Relaxed structures: P3121 Te(10-10) on R3m GeTe(11-20)

1 cell of Te(10-10) on 1 of GeTe(11-20), with [1-210] along [1-10-1]; the film is strained by +2.0% and −4.3% in the plane and +1.0% along its normal. The learned potential PET-MAD placed the film on the substrate, for up to three pairs of terminations. DFT then relaxed up to 6 Å on each side of the interface, with the rest of the substrate held and the rest of the film rigid, and the same atoms of each slab alone.

The interface (Ge11Te29), relaxed in r2SCAN+rVV10:
40
Lattice="4.3195 0 0 0.281 6.0019 0 0 0 60.48" pbc="T T F"
Te 4.105 2.761 7.702
Ge 4.02 0.068 7.971
Ge 2.08 2.937 9.582
Te 2.084 5.783 9.775
Ge 4.233 0.078 12.047
Te 4.142 2.795 11.968
Ge 2.281 2.988 14.032
Te 2.133 5.795 14.032
Te 4.152 2.794 16.12
Ge 4.582 5.989 16.12
Ge 2.281 2.988 18.208
Te 2.133 5.795 18.208
Te 4.152 2.794 20.297
Ge 4.582 5.989 20.297
Ge 2.281 2.988 22.385
Te 2.133 5.795 22.385
Ge 4.255 0.077 24.424
Te 4.117 2.813 24.475
Te 2.124 5.85 26.606
Ge 2.128 3 26.678
Ge 4.128 0.164 28.512
Te 4.071 2.852 28.609
Te 1.937 0.129 31.026
Te 0.297 2.184 32.183
Te 2.097 4.143 33.138
Te 4.047 0.297 34.946
Te 2.31 2.345 36.021
Te 4.135 4.32 37.007
Te 1.841 0.32 38.866
Te 0.15 2.345 39.93
Te 1.975 4.32 40.915
Te 4.001 0.32 42.775
Te 2.31 2.345 43.838
Te 4.135 4.32 44.824
Te 1.841 0.32 46.683
Te 0.15 2.345 47.746
Te 1.874 4.385 48.742
Te 3.68 0.543 50.703
Te 1.961 2.576 51.801
Te 3.669 4.592 52.73

The strained slab of P3121 Te(10-10) alone (Te18), relaxed in r2SCAN+rVV10:
18
Lattice="4.3195 0 0 0.281 6.0019 0 0 0 35.84" pbc="T T F"
Te 1.997 0.193 7.101
Te 0.3 2.244 8.038
Te 2.08 4.235 9.089
Te 3.922 0.357 11.034
Te 2.189 2.411 12.069
Te 4.014 4.387 13.055
Te 1.72 0.387 14.915
Te 4.349 2.411 15.978
Te 1.854 4.387 16.963
Te 3.879 0.387 18.823
Te 2.189 2.411 19.886
Te 4.014 4.387 20.872
Te 1.72 0.387 22.731
Te 4.349 2.411 23.795
Te 1.753 4.452 24.79
Te 3.558 0.61 26.752
Te 1.84 2.643 27.849
Te 3.547 4.659 28.779
